Relaxed structures from a DFT study of an O vacancy near the interface of SiO2 on the polar faces of GaN

They can include metastable forms and reference structures, such as a clean host or a free molecule. Learned potentials proposed many of the starting structures, and made any amorphous part.

A periodic cell (Ga79H6N75O72Si33, charge +1, net moment 1 μB), relaxed in r2SCAN:
265
Lattice="11.4786 0 0 -0.4415 11.4701 0 0.483 -0.349 25.1699" pbc="T T T"
N 2.258 8.835 0.439
N 8.429 7.181 0.451
N 4.554 11.099 0.594
N 9.348 4.169 0.688
N 6.209 4.86 0.736
N 3.181 5.713 0.723
N 0.086 6.462 0.725
N 5.369 7.987 0.688
N 1.869 0.457 0.807
N 0.974 3.454 0.844
N 10.676 9.552 0.814
N 7.683 10.325 0.814
N 10.276 1.174 0.897
N 7.161 1.905 0.884
N 4.071 2.698 0.943
Ga 7.976 5.42 1.246
Ga 10.214 7.72 1.234
Ga 4.037 9.332 1.215
Ga 1.844 7.044 1.277
Ga 7.167 8.519 1.301
Ga 0.992 10.089 1.312
Ga 6.725 0.09 1.371
Ga 3.687 0.865 1.353
Ga 8.938 2.419 1.427
Ga 2.728 3.972 1.438
Ga 11.085 4.721 1.366
Ga 4.959 6.178 1.375
Ga 0.533 1.685 1.483
Ga 5.84 3.164 1.514
Ga 9.411 10.87 1.475
N 8.02 5.476 3.247
N 10.211 7.751 3.231
N 4.055 9.295 3.219
N 6.713 0.097 3.335
N 3.644 0.869 3.329
N 11.111 4.7 3.322
N 4.946 6.228 3.318
N 1.861 7.018 3.257
N 7.154 8.509 3.262
N 0.986 10.051 3.276
N 0.549 1.656 3.409
N 8.91 2.42 3.379
N 5.829 3.168 3.429
N 2.734 3.952 3.372
N 9.376 10.822 3.401
Ga 0.079 6.501 3.903
Ga 8.47 7.238 3.931
Ga 5.378 8.021 3.915
Ga 2.312 8.787 3.925
Ga 10.699 9.515 3.93
Ga 1.879 0.358 3.96
Ga 10.247 1.149 4.001
Ga 7.15 1.878 4.003
Ga 4.051 2.657 4.007
Ga 0.967 3.453 3.997
Ga 9.337 4.22 3.959
Ga 6.279 4.971 3.981
Ga 3.179 5.743 3.963
Ga 7.594 10.289 3.955
Ga 4.508 11.056 3.959
N 1.869 0.354 5.917
N 10.241 1.138 5.947
N 7.132 1.891 5.944
N 0.972 3.44 5.934
N 9.339 4.22 5.914
N 6.267 4.969 5.936
N 3.191 5.725 5.918
N 0.087 6.494 5.882
N 8.47 7.25 5.905
N 5.39 8.011 5.896
N 2.316 8.778 5.891
N 10.704 9.521 5.891
N 7.59 10.293 5.916
N 4.508 11.059 5.933
N 4.05 2.662 5.961
Ga 0.549 1.645 6.534
Ga 8.898 2.428 6.528
Ga 11.117 4.705 6.538
Ga 1.861 6.992 6.526
Ga 10.236 7.754 6.545
Ga 0.983 10.04 6.531
Ga 9.37 10.795 6.516
Ga 6.722 0.106 6.566
Ga 3.624 0.871 6.568
Ga 5.823 3.187 6.579
Ga 2.729 3.952 6.583
Ga 8.017 5.479 6.59
Ga 4.948 6.235 6.59
Ga 7.147 8.518 6.563
Ga 4.076 9.271 6.56
N 6.735 0.116 8.533
N 3.622 0.874 8.547
N 0.553 1.63 8.481
N 8.877 2.431 8.456
N 5.815 3.2 8.539
N 2.718 3.946 8.538
N 11.124 4.681 8.488
N 1.872 6.979 8.472
N 10.229 7.76 8.531
N 7.151 8.527 8.54
N 4.087 9.261 8.542
N 0.988 10.036 8.5
N 9.385 10.788 8.47
N 8.003 5.478 8.557
N 4.951 6.226 8.568
Ga 10.218 1.153 8.994
Ga 1.837 0.346 9.134
Ga 9.35 4.19 9.13
Ga 0.113 6.462 9.076
Ga 2.293 8.742 9.128
Ga 10.714 9.549 9.134
Ga 4.529 11.065 9.098
Ga 7.137 1.93 9.169
Ga 4.055 2.699 9.159
Ga 0.959 3.403 9.177
Ga 3.176 5.718 9.219
Ga 8.449 7.247 9.187
Ga 5.42 7.983 9.218
Ga 7.635 10.311 9.163
Ga 6.251 4.952 9.282
N 10.185 1.17 10.872
N 9.346 4.18 11.048
N 0.111 6.47 11.001
N 7.108 1.947 11.12
N 4.035 2.676 11.119
N 2.315 8.729 11.071
N 7.701 10.343 11.117
N 4.515 11.066 11.112
N 1.84 0.328 11.154
N 0.921 3.345 11.153
N 3.168 5.696 11.153
N 8.457 7.266 11.207
N 10.768 9.535 11.196
N 6.24 4.948 11.289
N 5.444 8.006 11.256
Ga 10.271 7.72 11.448
Ga 3.617 0.892 11.461
Ga 4.063 9.262 11.494
Ga 6.769 0.15 11.696
Ga 0.405 1.536 11.673
Ga 8.908 2.409 11.68
Ga 11.104 4.692 11.679
Ga 9.496 10.918 11.65
Ga 8.056 5.418 11.821
Ga 1.837 6.946 11.847
Ga 5.773 3.138 11.923
Ga 2.68 3.92 11.88
Ga 7.213 8.618 11.921
Ga 1.083 10.003 11.884
Ga 4.887 6.205 11.958
O 11.087 0.363 13.134
H 2.604 3.85 13.399
O 11.131 5.13 13.43
H 1.642 7.019 13.356
O 6.711 0.01 13.468
O 9.154 2.118 13.46
O 8.451 5.215 13.568
O 1.696 9.907 13.589
O 5.407 2.769 13.678
O 7.342 9.032 13.701
O 4.745 6.21 13.786
Si 9.992 0.985 14.234
Si 9.846 5.288 14.366
Si 7.145 10.496 14.387
O 8.635 11.165 14.64
O 3.315 8.13 14.811
Si 2.582 9.58 14.882
O 3.738 10.729 14.952
Si 3.88 6.63 15.07
Si 4.983 2.755 15.219
O 9.889 6.742 15.176
O 2.69 5.553 15.399
O 10.772 1.648 15.488
O 3.382 2.959 15.461
O 9.929 4.173 15.53
O 6.284 10.476 15.772
O 7.451 6.186 15.866
O 5.398 1.361 15.983
O 5.612 4.116 15.953
Si 4.848 11.199 16.043
Si 2.468 4.115 16.143
Si 10.877 3.089 16.235
O 0.928 3.61 16.201
Si 8.784 7.054 16.301
O 1.757 9.61 16.255
O 4.783 6.703 16.474
Si 6.842 4.884 16.596
O 8.594 8.642 16.558
O 10.774 10.152 16.782
O 7.812 3.712 17.066
Si 9.323 9.828 17.409
Si 0.723 9.746 17.454
O 4.379 10.585 17.494
O 8.398 11.141 17.611
O 10.234 2.911 17.741
O 2.971 4.3 17.664
O 9.144 6.411 17.771
Si 5.196 6.863 18.017
O 6.602 5.794 18.187
O 0.576 8.304 18.198
Si 8.722 3.139 18.282
O 5.683 8.356 18.346
O 1.228 10.89 18.494
Si 5.107 9.86 18.755
O 8.031 1.808 18.869
O 9.634 9.354 18.934
Si 8.115 0.193 18.982
Si 2.865 5.154 19.015
Si 8.234 5.885 18.988
O 4.123 6.227 19.028
O 1.494 6.003 19.068
O 6.28 10.881 19.17
O 8.599 4.363 19.375
Si 0.848 7.41 19.522
Si 1.538 0.017 20.003
O 1.877 1.604 20.05
O 4.147 9.515 19.998
O 2.941 4.116 20.23
O 8.987 -0.171 20.298
O 8.328 6.852 20.257
Si 9.733 10.212 20.323
O 10.979 7.047 20.373
O 1.889 8.218 20.436
O 11.089 11.062 20.512
Si 2.636 2.721 21.023
Si 2.895 9.352 21.005
O 2.137 10.78 21.016
Si 9.612 7.418 21.154
O 9.546 9.018 21.393
O 4.124 2.209 21.481
O 5.328 -0.014 22.301
O 3.228 8.873 22.517
O 9.483 6.711 22.621
Si 4.841 1.454 22.718
O 5.707 8.934 23.416
O 6.052 2.194 23.524
O 4.863 4.407 23.517
O 10.984 4.645 23.517
O 1.06 7.636 23.519
O 9.769 2.233 23.587
O 8.32 4.406 23.629
O 2.29 5.012 23.557
O 6.915 6.537 23.632
O 1.077 1.172 23.704
O 7.756 -0.275 23.78
O 3.642 1.07 23.829
O 4.241 6.867 23.8
O 8.323 8.609 23.764
Si 2.237 8.679 23.803
O 1.607 10.189 23.836
O 9.881 10.639 23.802
Ga 5.565 10.68 23.771
Ga 0.739 5.882 23.942
Si 8.477 7.013 23.865
Si 9.755 3.766 24.033
Ga 6.564 3.96 23.955
Ga 10.815 0.88 24.094
Si 3.739 5.346 24.101
Si 5.689 7.53 24.089
Si 2.29 0.275 24.208
Si 8.416 10.139 24.209
H 7.612 1.523 25.027
H 1.472 3.055 24.99
H 11.105 9.324 24.967
H 4.615 2.365 25.096

A periodic cell (Ga79H6N75O72Si33, charge +1, net moment 1 μB), relaxed in r2SCAN:
265
Lattice="11.4786 0 0 -0.4415 11.4701 0 0.483 -0.349 25.1699" pbc="T T T"
N 2.283 8.854 0.426
N 8.445 7.214 0.497
N 4.575 11.122 0.59
N 9.366 4.188 0.686
N 6.233 4.881 0.724
N 3.205 5.735 0.716
N 0.102 6.484 0.713
N 5.397 8.015 0.682
N 1.89 0.474 0.798
N 0.995 3.473 0.837
N 10.699 9.575 0.813
N 7.704 10.357 0.824
N 10.301 1.193 0.899
N 7.184 1.927 0.882
N 4.095 2.717 0.936
Ga 4.061 9.352 1.214
Ga 7.997 5.437 1.258
Ga 1.863 7.061 1.27
Ga 10.24 7.744 1.252
Ga 7.184 8.553 1.325
Ga 1.015 10.106 1.313
Ga 6.744 0.117 1.381
Ga 3.707 0.886 1.357
Ga 8.962 2.438 1.433
Ga 2.751 3.992 1.431
Ga 11.106 4.741 1.361
Ga 4.985 6.202 1.367
Ga 0.556 1.705 1.485
Ga 5.863 3.188 1.51
Ga 9.436 10.893 1.487
N 8.044 5.496 3.248
N 1.884 7.047 3.247
N 10.236 7.777 3.238
N 4.077 9.318 3.212
N 6.737 0.12 3.338
N 3.664 0.89 3.326
N 11.132 4.722 3.315
N 4.973 6.254 3.307
N 7.176 8.537 3.275
N 1.009 10.076 3.269
N 0.572 1.675 3.406
N 8.937 2.438 3.383
N 5.852 3.189 3.424
N 2.754 3.974 3.362
N 9.401 10.846 3.409
Ga 3.203 5.768 3.946
Ga 0.104 6.522 3.903
Ga 8.492 7.26 3.935
Ga 5.4 8.047 3.921
Ga 2.334 8.817 3.926
Ga 10.727 9.541 3.942
Ga 1.898 0.379 3.967
Ga 10.275 1.17 4.019
Ga 7.175 1.9 4.007
Ga 4.072 2.68 4.003
Ga 0.987 3.472 3.993
Ga 9.36 4.24 3.962
Ga 6.302 4.994 3.978
Ga 7.621 10.315 3.972
Ga 4.531 11.078 3.96
N 1.884 0.376 5.92
N 7.161 1.909 5.945
N 0.987 3.456 5.925
N 9.358 4.238 5.914
N 6.293 4.994 5.928
N 3.219 5.754 5.893
N 0.114 6.515 5.876
N 8.492 7.27 5.9
N 5.414 8.042 5.896
N 2.339 8.822 5.89
N 10.735 9.551 5.896
N 7.622 10.316 5.928
N 4.534 11.083 5.925
N 10.274 1.157 5.966
N 4.068 2.686 5.953
Ga 8.927 2.445 6.54
Ga 11.136 4.723 6.531
Ga 1.896 7.029 6.501
Ga 10.258 7.783 6.535
Ga 9.403 10.813 6.545
Ga 6.744 0.122 6.573
Ga 3.642 0.887 6.56
Ga 0.581 1.667 6.565
Ga 5.847 3.209 6.564
Ga 2.74 3.986 6.56
Ga 8.042 5.501 6.594
Ga 4.973 6.263 6.575
Ga 7.176 8.539 6.574
Ga 4.102 9.303 6.573
Ga 1.004 10.073 6.57
N 1.922 7.028 8.431
N 6.756 0.126 8.534
N 3.638 0.89 8.515
N 0.594 1.658 8.523
N 8.91 2.441 8.471
N 5.836 3.215 8.516
N 2.712 3.995 8.505
N 11.132 4.701 8.477
N 4.981 6.257 8.545
N 10.252 7.784 8.493
N 7.189 8.543 8.546
N 1.006 10.078 8.549
N 9.423 10.799 8.499
N 8.023 5.496 8.562
N 4.122 9.301 8.553
Ga 10.257 1.162 9.02
Ga 0.151 6.507 8.999
Ga 7.156 1.935 9.145
Ga 4.043 2.717 9.08
Ga 9.364 4.208 9.135
Ga 2.326 8.778 9.133
Ga 4.539 11.117 9.131
Ga 1.895 0.385 9.217
Ga 0.969 3.447 9.189
Ga 3.207 5.757 9.187
Ga 8.503 7.267 9.205
Ga 5.453 8.009 9.214
Ga 10.737 9.531 9.202
Ga 7.664 10.328 9.175
Ga 6.258 4.971 9.253
N 10.223 1.172 10.901
N 0.217 6.508 10.866
N 3.983 2.745 10.973
N 7.119 1.939 11.102
N 9.35 4.194 11.078
N 3.221 5.748 11.116
N 2.364 8.779 11.082
N 7.732 10.354 11.131
N 4.53 11.133 11.129
N 0.898 3.417 11.218
N 8.504 7.25 11.192
N 1.917 0.394 11.27
N 6.214 4.94 11.277
N 5.479 8.03 11.253
N 10.784 9.476 11.255
Ga 4.116 9.318 11.478
Ga 11.101 4.828 11.606
Ga 6.79 0.144 11.719
Ga 3.728 1.025 11.727
Ga 0.428 1.564 11.71
Ga 8.918 2.406 11.677
Ga 5.715 3.103 11.749
Ga 10.345 7.583 11.669
Ga 9.536 10.899 11.68
Ga 2.709 3.986 11.819
Ga 8.017 5.43 11.797
Ga 1.884 6.984 11.785
Ga 7.271 8.602 11.893
Ga 1.094 10.025 11.889
Ga 4.906 6.243 11.981
O 10.643 6.028 13.066
O 10.993 0.351 13.196
O 4.883 2.041 13.252
H 2.713 3.939 13.35
H 1.667 6.929 13.296
O 6.669 -0.161 13.478
O 8.967 2.014 13.453
O 8.205 5.271 13.594
O 1.538 9.817 13.632
O 7.442 8.935 13.693
O 4.784 6.287 13.822
Si 9.864 0.955 14.265
Si 9.629 5.575 14.263
Si 7.137 10.359 14.401
Si 4.963 2.437 14.844
O 8.547 11.132 14.759
O 6.054 3.656 14.902
O 3.189 8.059 14.854
Si 2.424 9.476 14.906
O 10.191 4.279 15.028
O 3.593 10.621 15
Si 3.936 6.652 15.148
O 9.634 6.849 15.274
O 3.523 2.9 15.412
O 10.603 1.7 15.5
O 2.845 5.473 15.49
O 6.181 10.247 15.741
O 5.441 1.204 15.801
O 1.008 3.507 15.848
Si 4.815 11.079 15.933
Si 10.909 3.217 16.003
O 7.349 5.927 16.029
Si 2.53 3.994 16.081
Si 6.766 4.394 16.159
O 1.572 9.521 16.262
Si 8.53 7.002 16.427
O 4.789 6.873 16.559
O 8.254 8.6 16.648
O 7.903 3.392 16.713
O 10.552 10.018 16.835
O 5.614 4.516 17.303
O 10.328 3.351 17.534
Si 0.543 9.683 17.46
Si 9.093 9.723 17.473
O 4.351 10.703 17.515
O 2.72 3.996 17.68
O 8.173 11.051 17.696
Si 5.249 5.998 17.868
O 9.095 6.533 17.872
Si 8.785 3.294 18.07
O 0.464 8.307 18.314
O 1.084 10.896 18.411
O 6.573 6.522 18.694
O 8.449 1.92 18.858
O 4.04 5.89 18.932
Si 8.172 0.366 19.044
Si 2.706 4.955 18.969
O 1.403 5.917 18.956
O 9.437 9.272 18.997
Si 4.893 10.622 18.98
O 8.329 4.449 19.117
Si 8.105 6.058 19.07
O 6.559 0.065 19.291
Si 0.913 7.338 19.525
Si 1.431 -0.056 19.947
O 4.272 9.635 20.019
O 1.831 1.502 20.07
O 2.178 8.044 20.25
O 2.688 4.024 20.272
O 8.866 -0.246 20.364
Si 9.637 10.145 20.358
O 8.543 6.737 20.458
O 10.982 11.032 20.458
O 11.188 7.079 20.588
O 2.058 10.62 20.875
Si 2.922 9.268 20.964
Si 2.557 2.62 21.066
Si 9.768 7.386 21.298
O 4.099 2.166 21.432
O 9.602 8.993 21.471
O 5.324 -0.008 22.291
O 3.244 8.844 22.474
Si 4.849 1.474 22.699
O 9.654 6.757 22.805
O 5.706 8.955 23.4
O 6.075 2.215 23.468
O 4.881 4.413 23.515
O 11.048 4.593 23.52
O 2.313 5.048 23.548
O 1.091 7.655 23.506
O 9.772 2.228 23.594
O 8.351 4.411 23.612
O 6.966 6.559 23.64
O 1.094 1.166 23.686
O 7.77 -0.255 23.772
O 3.659 1.109 23.82
O 4.285 6.88 23.792
O 8.31 8.636 23.787
Si 2.273 8.687 23.799
O 1.686 10.213 23.797
Ga 5.581 10.701 23.775
O 9.895 10.653 23.804
Ga 6.592 3.98 23.94
Ga 0.745 5.896 23.929
Si 8.519 7.051 23.929
Si 9.779 3.766 24.032
Ga 10.835 0.891 24.104
Si 3.764 5.365 24.095
Si 5.73 7.553 24.083
Si 2.318 0.294 24.207
Si 8.429 10.166 24.224
H 7.645 1.543 25.025
H 1.488 3.079 24.982
H 11.118 9.342 24.966
H 4.633 2.384 25.088

A periodic cell (Ga79H6N75O72Si33, charge +1, net moment 1 μB), relaxed in r2SCAN:
265
Lattice="11.4786 0 0 -0.4415 11.4701 0 0.483 -0.349 25.1699" pbc="T T T"
N 2.312 8.85 0.428
N 8.469 7.21 0.508
N 4.603 11.118 0.606
N 9.391 4.187 0.691
N 6.259 4.886 0.735
N 3.227 5.731 0.717
N 0.125 6.484 0.717
N 5.42 8.014 0.685
N 1.913 0.483 0.81
N 1.019 3.475 0.842
N 10.726 9.576 0.814
N 7.733 10.358 0.835
N 10.328 1.192 0.897
N 7.21 1.928 0.888
N 4.123 2.722 0.955
Ga 4.083 9.348 1.224
Ga 8.026 5.437 1.268
Ga 1.886 7.062 1.269
Ga 10.266 7.747 1.255
Ga 7.208 8.553 1.33
Ga 1.043 10.107 1.31
Ga 6.775 0.12 1.392
Ga 3.733 0.889 1.367
Ga 8.99 2.437 1.436
Ga 2.772 3.994 1.442
Ga 11.13 4.743 1.366
Ga 5.006 6.203 1.373
Ga 0.577 1.71 1.494
Ga 5.893 3.19 1.518
Ga 9.466 10.894 1.493
N 1.908 7.054 3.245
N 10.261 7.785 3.24
N 4.102 9.323 3.216
N 6.765 0.126 3.344
N 3.69 0.895 3.331
N 11.156 4.728 3.319
N 8.07 5.501 3.253
N 4.998 6.26 3.309
N 7.201 8.543 3.277
N 1.034 10.082 3.268
N 0.595 1.683 3.412
N 8.964 2.442 3.384
N 5.882 3.195 3.43
N 2.777 3.981 3.369
N 9.428 10.853 3.413
Ga 3.227 5.778 3.945
Ga 0.128 6.53 3.902
Ga 8.517 7.266 3.937
Ga 5.425 8.054 3.923
Ga 2.358 8.823 3.926
Ga 10.753 9.549 3.945
Ga 1.922 0.385 3.969
Ga 10.3 1.176 4.026
Ga 7.205 1.906 4.012
Ga 4.099 2.687 4.002
Ga 1.009 3.479 3.999
Ga 9.384 4.244 3.966
Ga 6.328 5.002 3.981
Ga 7.648 10.32 3.976
Ga 4.558 11.083 3.962
N 1.907 0.388 5.92
N 7.192 1.919 5.948
N 4.096 2.698 5.947
N 1.01 3.467 5.93
N 9.381 4.245 5.916
N 6.319 5.006 5.928
N 3.244 5.772 5.888
N 0.138 6.529 5.871
N 8.516 7.28 5.899
N 5.44 8.055 5.893
N 2.363 8.834 5.885
N 10.758 9.564 5.898
N 7.651 10.327 5.929
N 4.561 11.093 5.922
N 10.3 1.168 5.972
Ga 3.669 0.898 6.549
Ga 2.77 4.002 6.543
Ga 11.156 4.741 6.525
Ga 1.918 7.043 6.499
Ga 10.281 7.796 6.535
Ga 6.772 0.131 6.573
Ga 0.604 1.677 6.57
Ga 8.955 2.454 6.551
Ga 5.877 3.22 6.559
Ga 8.068 5.513 6.597
Ga 5 6.278 6.569
Ga 7.202 8.551 6.574
Ga 4.126 9.314 6.57
Ga 1.028 10.083 6.568
Ga 9.427 10.826 6.555
N 1.941 7.049 8.427
N 6.782 0.139 8.529
N 3.665 0.907 8.5
N 0.62 1.677 8.537
N 8.942 2.449 8.484
N 5.867 3.228 8.507
N 2.748 4.021 8.481
N 11.148 4.728 8.468
N 5.009 6.278 8.533
N 10.272 7.803 8.487
N 7.213 8.56 8.541
N 4.143 9.316 8.544
N 1.03 10.092 8.543
N 9.445 10.82 8.508
N 8.052 5.509 8.565
Ga 10.281 1.171 9.048
Ga 0.171 6.532 8.999
Ga 7.181 1.944 9.146
Ga 4.07 2.734 9.058
Ga 1.003 3.492 9.143
Ga 9.388 4.218 9.143
Ga 2.35 8.797 9.136
Ga 4.564 11.133 9.122
Ga 1.934 0.391 9.197
Ga 6.281 4.988 9.239
Ga 3.234 5.783 9.168
Ga 8.525 7.288 9.205
Ga 5.477 8.03 9.211
Ga 10.757 9.547 9.206
Ga 7.686 10.341 9.187
N 10.275 1.181 10.95
N 4.005 2.77 10.944
N 0.235 6.533 10.867
N 7.145 1.948 11.098
N 9.374 4.196 11.089
N 3.247 5.784 11.09
N 2.384 8.808 11.084
N 7.745 10.37 11.136
N 4.546 11.157 11.101
N 0.942 3.487 11.161
N 8.52 7.275 11.19
N 5.497 8.056 11.24
N 10.799 9.487 11.223
N 1.951 0.415 11.276
N 6.231 4.96 11.255
Ga 0.517 1.653 11.538
Ga 4.139 9.348 11.479
Ga 11.118 4.86 11.603
Ga 6.805 0.155 11.73
Ga 3.77 1.055 11.729
Ga 8.94 2.406 11.712
Ga 5.742 3.123 11.717
Ga 10.362 7.61 11.664
Ga 9.54 10.886 11.736
Ga 2.751 4.027 11.78
Ga 8.032 5.452 11.773
Ga 1.909 7.01 11.779
Ga 7.279 8.624 11.913
Ga 1.087 10.037 11.889
Ga 4.928 6.273 11.958
O 10.647 6.037 13.071
O 4.886 2.035 13.202
O 10.758 0.066 13.317
H 2.727 3.963 13.306
H 1.704 6.918 13.288
O 8.871 1.919 13.459
O 6.106 11.233 13.456
O 8.182 5.313 13.567
O 1.449 9.743 13.631
O 7.394 8.935 13.72
O 4.779 6.33 13.791
Si 9.608 5.577 14.246
Si 9.718 0.842 14.317
Si 6.98 10.324 14.457
Si 4.946 2.426 14.796
O 6.049 3.632 14.871
O 3.194 8.097 14.887
Si 2.335 9.467 14.922
O 10.119 4.235 14.968
O 3.412 10.69 15.035
O 8.303 11.161 14.95
Si 3.923 6.668 15.115
O 3.494 2.913 15.313
O 9.615 6.824 15.287
O 2.796 5.495 15.38
O 10.547 1.649 15.465
O 0.958 3.484 15.693
O 5.956 10.172 15.737
O 5.4 1.203 15.753
Si 10.864 3.172 15.924
Si 2.47 4.006 15.926
O 7.349 5.84 16.038
Si 4.655 11.098 15.978
Si 6.762 4.312 16.159
O 1.436 9.441 16.254
Si 8.496 6.949 16.432
O 4.781 6.798 16.532
O 7.88 3.29 16.713
O 8.132 8.524 16.65
O 10.421 9.913 16.87
O 5.6 4.438 17.296
O 10.333 3.329 17.473
O 2.629 4.02 17.529
Si 0.416 9.54 17.463
Si 8.937 9.664 17.488
O 4.163 10.882 17.538
O 7.985 10.961 17.728
Si 5.257 5.937 17.838
O 9.088 6.494 17.87
Si 8.804 3.215 18.049
O 0.408 8.135 18.287
O 0.944 10.723 18.472
O 6.57 6.43 18.696
O 8.538 1.838 18.85
Si 2.711 4.879 18.87
O 4.025 5.819 18.886
Si 7.991 0.344 19.043
O 9.303 9.204 19.009
O 8.346 4.379 19.092
O 1.398 5.775 19.121
Si 8.113 5.987 19.064
Si 4.481 11.163 19.074
O 6.371 0.331 19.254
Si 0.921 7.263 19.55
Si 1.21 -0.233 19.992
O 2.856 3.709 20
O 4.025 9.962 20.037
O 1.774 1.309 20.13
O 2.226 7.998 20.168
Si 3.1 2.18 20.323
Si 9.422 10.107 20.354
O 8.148 11.104 20.376
O 10.704 11.11 20.405
O 8.566 6.649 20.459
O 11.208 7.087 20.642
Si 2.826 9.274 20.947
O 1.669 10.403 21.027
Si 9.756 7.358 21.301
O 4.157 2.117 21.491
O 9.524 8.96 21.469
O 5.336 -0.028 22.363
O 3.23 8.818 22.437
Si 4.905 1.447 22.789
O 9.662 6.748 22.817
O 5.715 8.931 23.39
O 6.122 2.224 23.504
O 4.901 4.398 23.519
O 11.075 4.588 23.524
O 2.33 5.045 23.544
O 1.1 7.662 23.526
O 9.797 2.224 23.602
O 8.38 4.41 23.619
O 1.119 1.163 23.674
O 6.983 6.541 23.654
O 7.798 -0.266 23.783
O 4.302 6.867 23.793
O 8.315 8.626 23.813
Si 2.301 8.683 23.791
O 1.75 10.22 23.824
O 9.923 10.642 23.806
Ga 5.621 10.66 23.813
O 3.671 1.153 23.853
Ga 0.764 5.899 23.933
Si 8.535 7.041 23.944
Si 9.806 3.763 24.038
Ga 6.62 4.008 23.959
Ga 10.862 0.884 24.103
Si 3.781 5.354 24.096
Si 5.746 7.538 24.088
Si 2.341 0.304 24.223
Si 8.46 10.158 24.235
H 7.67 1.546 25.031
H 1.512 3.084 24.988
H 11.144 9.341 24.968
H 4.655 2.403 25.109
